Relaxed surfaces of TaW7 (P4/mmm)

Miller indices refer to the conventional cell with roughly a = 4.5 Å, c = 6.4 Å. A slab's termination, or an adsorbate's site, needn't be the most stable one. Unless it was free, the lattice is the bulk crystal's, which may come from another functional.

A (112) slab with CO added as an adsorbate (COTa4W28), relaxed in RPBE with the first 16 atoms held:
34
Lattice="6.4177 0 0 0 9.0862 0 0 0 21.7359" pbc="T T F"
Ta 0 4.565 6.181
W 0 0.008 6.298
W 3.209 0.018 6.321
W 1.609 2.265 6.279
W 4.809 2.265 6.279
W 3.209 4.556 6.308
W 1.628 6.851 6.3
W 4.79 6.851 6.3
W 1.6 0.004 8.478
W 4.818 0.004 8.478
W 0 2.304 8.457
Ta 3.209 2.29 8.49
W 1.6 4.572 8.478
W 4.818 4.572 8.478
W 0 6.816 8.468
W 3.209 6.829 8.486
Ta 6.401 0.021 10.701
W 0.005 4.559 10.744
W 3.211 0.003 10.771
W 1.606 2.296 10.769
W 4.805 2.296 10.764
W 3.215 4.579 10.777
W 1.611 6.827 10.78
W 4.808 6.813 10.777
W 6.414 2.285 12.924
W 1.609 4.535 12.944
W 4.857 4.504 12.948
W 0.023 6.802 12.903
W 1.612 0.028 12.997
W 4.834 0.052 12.981
W 3.206 2.338 12.958
Ta 3.255 6.786 13.147
C 3.007 8.815 14.356
O 3.989 8.214 14.956

A (100) slab with Cl added as an adsorbate (ClTa4W28), relaxed in RPBE with the first 16 atoms held:
33
Lattice="4.538 6.432 0 -4.538 6.432 0 0 0 21.707" pbc="T T F"
W 0 1.622 6.261
W -2.269 3.216 6.293
W 2.269 3.216 6.293
W 0 4.81 6.261
W -2.269 6.432 6.294
W 2.269 6.432 6.294
W 0 8.054 6.261
W 0 11.242 6.261
Ta 0 0 8.469
W 0 3.216 8.469
W -2.269 4.809 8.469
W 2.269 4.809 8.469
Ta 0 6.432 8.469
W -2.269 8.055 8.469
W 2.269 8.055 8.469
W 0 9.648 8.469
W -2.263 3.209 10.72
W 2.275 3.223 10.72
W 0.01 1.611 10.75
W -0.007 4.821 10.752
W -2.269 6.432 10.785
W 2.266 6.432 10.765
W -0.007 8.043 10.752
W 0.01 11.253 10.75
W -0.005 3.224 12.893
W 2.276 4.761 12.905
W 2.276 8.103 12.905
W -0.005 9.64 12.893
W -2.248 4.766 12.963
W -2.248 8.098 12.963
Ta 0.057 6.432 13.056
Ta 4.507 6.432 13.055
Cl -2.724 6.432 14.903

A (100) slab with Cl added as an adsorbate (ClTa4W28), relaxed in RPBE with the first 16 atoms held:
33
Lattice="4.538 6.432 0 -4.538 6.432 0 0 0 21.707" pbc="T T F"
W 0 1.622 6.261
W -2.269 3.216 6.293
W 2.269 3.216 6.293
W 0 4.81 6.261
W -2.269 6.432 6.294
W 2.269 6.432 6.294
W 0 8.054 6.261
W 0 11.242 6.261
Ta 0 0 8.469
W 0 3.216 8.469
W -2.269 4.809 8.469
W 2.269 4.809 8.469
Ta 0 6.432 8.469
W -2.269 8.055 8.469
W 2.269 8.055 8.469
W 0 9.648 8.469
W 2.269 3.228 10.718
W 2.269 9.636 10.718
W 0.011 1.609 10.754
W -0.011 4.823 10.754
W -2.269 6.432 10.78
W 2.269 6.432 10.77
W -0.011 8.041 10.754
W 0.011 11.255 10.754
W 0 3.216 12.895
W 2.269 4.771 12.902
W 2.269 8.092 12.902
W 0 9.648 12.895
W -2.269 4.745 12.96
W -2.269 8.119 12.96
Ta 0.024 6.432 13.07
Ta 4.514 6.432 13.07
Cl -2.269 6.432 14.888

A (100) slab with Cl added as an adsorbate (ClTa4W28), relaxed in RPBE with the first 16 atoms held:
33
Lattice="4.538 6.432 0 -4.538 6.432 0 0 0 21.707" pbc="T T F"
W 0 1.622 6.261
W -2.269 3.216 6.293
W 2.269 3.216 6.293
W 0 4.81 6.261
W -2.269 6.432 6.294
W 2.269 6.432 6.294
W 0 8.054 6.261
W 0 11.242 6.261
Ta 0 0 8.469
W 0 3.216 8.469
W -2.269 4.809 8.469
W 2.269 4.809 8.469
Ta 0 6.432 8.469
W -2.269 8.055 8.469
W 2.269 8.055 8.469
W 0 9.648 8.469
W 0 1.617 10.738
W -2.269 3.216 10.735
W 2.269 3.216 10.735
W 0 4.821 10.745
W 0 8.043 10.745
W 0 11.247 10.738
W -2.292 6.432 10.781
W 2.292 6.432 10.781
W 0 3.223 12.88
W -2.269 4.781 12.909
W 2.269 4.781 12.909
W -2.269 8.083 12.909
W 2.269 8.083 12.909
W 0 9.641 12.88
Ta 0 6.432 13.026
Ta 0 0 13.274
Cl 0 0 15.62

A (112) slab with Cl added as an adsorbate (ClTa4W28), relaxed in RPBE with the first 16 atoms held:
33
Lattice="6.4177 0 0 0 9.0862 0 0 0 21.7359" pbc="T T F"
Ta 0 4.565 6.181
W 0 0.008 6.298
W 3.209 0.018 6.321
W 1.609 2.265 6.279
W 4.809 2.265 6.279
W 3.209 4.556 6.308
W 1.628 6.851 6.3
W 4.79 6.851 6.3
W 1.6 0.004 8.478
W 4.818 0.004 8.478
W 0 2.304 8.457
Ta 3.209 2.29 8.49
W 1.6 4.572 8.478
W 4.818 4.572 8.478
W 0 6.816 8.468
W 3.209 6.829 8.486
W 4.811 2.3 10.748
W 0.001 4.568 10.75
W 4.811 6.811 10.742
Ta 0.006 0.01 10.76
W 1.608 2.302 10.75
W 3.211 4.579 10.77
W 1.61 6.825 10.781
W 3.207 9.084 10.791
W 4.807 0.061 12.942
W 3.216 2.29 12.927
W 6.409 2.275 12.911
W 1.592 4.481 12.933
W 4.837 4.552 12.937
W 1.613 0.104 13.001
W 6.36 6.791 12.95
Ta 3.245 6.812 13.093
Cl 1.524 7.549 14.92

A (112) slab with Cl added as an adsorbate (ClTa4W28), relaxed in RPBE with the first 16 atoms held:
33
Lattice="6.4177 0 0 0 9.0862 0 0 0 21.7359" pbc="T T F"
Ta 0 4.565 6.181
W 0 0.008 6.298
W 3.209 0.018 6.321
W 1.609 2.265 6.279
W 4.809 2.265 6.279
W 3.209 4.556 6.308
W 1.628 6.851 6.3
W 4.79 6.851 6.3
W 1.6 0.004 8.478
W 4.818 0.004 8.478
W 0 2.304 8.457
Ta 3.209 2.29 8.49
W 1.6 4.572 8.478
W 4.818 4.572 8.478
W 0 6.816 8.468
W 3.209 6.829 8.486
Ta 0 0.015 10.736
W 0 4.554 10.735
W 3.209 0.004 10.773
W 1.607 2.305 10.762
W 4.811 2.305 10.762
W 3.209 4.579 10.781
W 1.613 6.815 10.771
W 4.805 6.815 10.771
W 3.209 2.224 12.926
W 0 2.306 12.914
W 0 6.861 12.907
W 1.59 0.031 12.958
W 4.827 0.031 12.958
W 1.565 4.514 12.97
W 4.853 4.514 12.97
Ta 3.209 6.86 13.085
Cl 3.209 5.137 14.958

A (112) slab with Cl added as an adsorbate (ClTa4W28), relaxed in RPBE with the first 16 atoms held:
33
Lattice="6.4177 0 0 0 9.0862 0 0 0 21.7359" pbc="T T F"
Ta 0 4.565 6.181
W 0 0.008 6.298
W 3.209 0.018 6.321
W 1.609 2.265 6.279
W 4.809 2.265 6.279
W 3.209 4.556 6.308
W 1.628 6.851 6.3
W 4.79 6.851 6.3
W 1.6 0.004 8.478
W 4.818 0.004 8.478
W 0 2.304 8.457
Ta 3.209 2.29 8.49
W 1.6 4.572 8.478
W 4.818 4.572 8.478
W 0 6.816 8.468
W 3.209 6.829 8.486
W 0 4.566 10.742
Ta 0 0.017 10.771
W 1.606 2.299 10.772
W 4.812 2.299 10.772
W 3.209 4.58 10.754
W 1.612 6.824 10.76
W 4.806 6.824 10.76
W 3.209 9.072 10.754
W 3.209 2.315 12.911
W 0 2.357 12.95
W 1.592 4.536 12.933
W 4.826 4.536 12.933
W 0 6.769 12.922
W 1.646 0.009 12.986
W 4.771 0.009 12.985
Ta 3.209 6.833 13.059
Cl 0 0.751 14.872

A (112) slab with Cl added as an adsorbate (ClTa4W28), relaxed in RPBE with the first 16 atoms held:
33
Lattice="6.4177 0 0 0 9.0862 0 0 0 21.7359" pbc="T T F"
Ta 0 4.565 6.181
W 0 0.008 6.298
W 3.209 0.018 6.321
W 1.609 2.265 6.279
W 4.809 2.265 6.279
W 3.209 4.556 6.308
W 1.628 6.851 6.3
W 4.79 6.851 6.3
W 1.6 0.004 8.478
W 4.818 0.004 8.478
W 0 2.304 8.457
Ta 3.209 2.29 8.49
W 1.6 4.572 8.478
W 4.818 4.572 8.478
W 0 6.816 8.468
W 3.209 6.829 8.486
Ta 0 0.027 10.742
W 0 4.557 10.749
W 1.608 2.304 10.756
W 4.81 2.304 10.756
W 3.209 4.599 10.784
W 1.609 6.824 10.759
W 4.809 6.824 10.759
W 3.209 9.067 10.795
W 0 2.288 12.921
W 3.209 2.298 12.917
W 1.58 4.534 12.929
W 4.838 4.534 12.929
W 0 6.841 12.871
W 1.6 0.062 12.953
W 4.818 0.062 12.953
Ta 3.209 6.829 13.293
Cl 3.209 6.786 15.636

A (100) slab with F added as an adsorbate (FTa4W28), relaxed in r2SCAN with the first 16 atoms held:
33
Lattice="4.4976 6.3739 0 -4.4976 6.3739 0 0 0 21.6464" pbc="T T F"
W 0 1.607 6.258
W -2.249 3.187 6.292
W 2.249 3.187 6.292
W 0 4.767 6.258
W -2.249 6.374 6.292
W 2.249 6.374 6.292
W 0 7.981 6.258
W 0 11.14 6.258
Ta 0 0 8.449
W 0 3.187 8.449
W -2.249 4.765 8.449
W 2.249 4.765 8.449
Ta 0 6.374 8.449
W -2.249 7.983 8.449
W 2.249 7.983 8.449
W 0 9.561 8.449
W 0 1.603 10.696
W -2.249 3.187 10.693
W 2.249 3.187 10.693
W 0 4.778 10.705
W -2.273 6.374 10.739
W 2.273 6.374 10.739
W 0 7.97 10.705
W 0 11.144 10.696
W 0 3.19 12.821
W -2.247 4.738 12.848
W 2.247 4.738 12.848
W -2.247 8.01 12.848
W 2.247 8.01 12.848
W 0 9.558 12.821
Ta 0 6.374 12.968
Ta 0 0 13.263
F 0 0 15.143

A (100) slab with F added as an adsorbate (FTa4W28), relaxed in r2SCAN with the first 16 atoms held:
33
Lattice="4.4976 6.3739 0 -4.4976 6.3739 0 0 0 21.6464" pbc="T T F"
W 0 1.607 6.258
W -2.249 3.187 6.292
W 2.249 3.187 6.292
W 0 4.767 6.258
W -2.249 6.374 6.292
W 2.249 6.374 6.292
W 0 7.981 6.258
W 0 11.14 6.258
Ta 0 0 8.449
W 0 3.187 8.449
W -2.249 4.765 8.449
W 2.249 4.765 8.449
Ta 0 6.374 8.449
W -2.249 7.983 8.449
W 2.249 7.983 8.449
W 0 9.561 8.449
W -0.007 1.597 10.718
W 0.001 4.769 10.704
W -2.256 6.37 10.731
W 2.259 6.377 10.738
W 0.006 7.971 10.706
W -2.237 9.557 10.691
W 2.241 9.556 10.702
W 0.009 11.146 10.697
W 0.021 3.238 12.809
W 2.238 4.712 12.834
W -2.232 8.01 12.848
W 0.037 9.564 12.843
W -2.261 4.761 12.859
W 2.224 7.993 12.916
Ta 0.013 6.376 12.975
Ta 4.483 6.361 13.054
F 3.528 7.43 14.563

A (100) slab with F added as an adsorbate (FTa4W28), relaxed in r2SCAN with the first 16 atoms held:
33
Lattice="4.4976 6.3739 0 -4.4976 6.3739 0 0 0 21.6464" pbc="T T F"
W 0 1.607 6.258
W -2.249 3.187 6.292
W 2.249 3.187 6.292
W 0 4.767 6.258
W -2.249 6.374 6.292
W 2.249 6.374 6.292
W 0 7.981 6.258
W 0 11.14 6.258
Ta 0 0 8.449
W 0 3.187 8.449
W -2.249 4.765 8.449
W 2.249 4.765 8.449
Ta 0 6.374 8.449
W -2.249 7.983 8.449
W 2.249 7.983 8.449
W 0 9.561 8.449
W 0.001 1.599 10.722
W -0.008 4.768 10.707
W -2.251 6.378 10.731
W 2.248 6.369 10.728
W 0.002 7.975 10.698
W -2.25 9.558 10.706
W 2.244 9.561 10.695
W -0.007 11.149 10.697
W -2.235 4.719 12.845
W 2.192 8.002 12.846
W -0.035 9.572 12.845
W -0.036 3.225 12.858
W 2.259 4.772 12.855
W -2.206 8.006 12.87
Ta -0.024 6.374 12.983
Ta 0.002 12.73 13.022
F 0.761 1.498 14.384

A (112) slab with F added as an adsorbate (FTa4W28), relaxed in r2SCAN with the first 16 atoms held:
33
Lattice="6.3605 0 0 0 9.0046 0 0 0 21.6753" pbc="T T F"
Ta 0 4.524 6.179
W 0 0.008 6.296
W 3.18 0.017 6.32
W 1.595 2.244 6.276
W 4.766 2.244 6.276
W 3.18 4.515 6.306
W 1.613 6.789 6.296
W 4.748 6.789 6.296
W 0 2.282 8.437
W 0 6.755 8.447
W 1.586 0.003 8.457
W 4.775 0.003 8.457
Ta 3.18 2.269 8.471
W 1.586 4.53 8.458
W 4.775 4.53 8.458
W 3.18 6.767 8.466
Ta 0 0.026 10.699
W 1.594 2.283 10.715
W 4.767 2.283 10.715
W 0 4.516 10.707
W 3.18 4.56 10.744
W 1.594 6.762 10.718
W 4.766 6.762 10.718
W 3.18 8.981 10.756
W 0 6.779 12.816
W 1.584 0.061 12.893
W 4.776 0.061 12.893
W 0 2.268 12.863
W 3.18 2.278 12.86
W 1.565 4.492 12.87
W 4.796 4.492 12.87
Ta 3.18 6.768 13.285
F 3.18 6.758 15.164

A (112) slab with F added as an adsorbate (FTa4W28), relaxed in r2SCAN with the first 16 atoms held:
33
Lattice="6.3605 0 0 0 9.0046 0 0 0 21.6753" pbc="T T F"
Ta 0 4.524 6.179
W 0 0.008 6.296
W 3.18 0.017 6.32
W 1.595 2.244 6.276
W 4.766 2.244 6.276
W 3.18 4.515 6.306
W 1.613 6.789 6.296
W 4.748 6.789 6.296
W 0 2.282 8.437
W 0 6.755 8.447
W 1.586 0.003 8.457
W 4.775 0.003 8.457
Ta 3.18 2.269 8.471
W 1.586 4.53 8.458
W 4.775 4.53 8.458
W 3.18 6.767 8.466
Ta 0.007 0.01 10.717
W 1.591 2.282 10.703
W 4.767 2.278 10.711
W 3.184 4.536 10.729
W 6.359 4.52 10.706
W 4.773 6.747 10.717
W 1.598 6.759 10.739
W 3.177 9.003 10.746
W 1.603 0.102 12.921
W 4.764 0.051 12.883
W 6.358 2.243 12.854
W 3.179 2.258 12.867
W 1.57 4.433 12.866
W 4.79 4.515 12.884
W 6.299 6.719 12.886
Ta 3.194 6.755 13.036
F 1.64 7.515 14.375
